Relaxed crystal structures

La3CuMn4O12 (R32), relaxed in r2SCAN+U:
{"group": "R32", "cell": {"a": 5.415, "c": 26.79}, "sites": [["Cu", "3a", 0, 0, 0], ["La", "3b", 0, 0, 0.5], ["La", "6c", 0, 0, 0.2526], ["Mn", "6c", 0, 0, 0.1238], ["Mn", "6c", 0, 0, 0.3738], ["O", "9d", 0.3868, 0, 0], ["O", "9e", 0.4533, 0, 0.5], ["O", "18f", 0.5515, -0.0119, 0.2471]]}
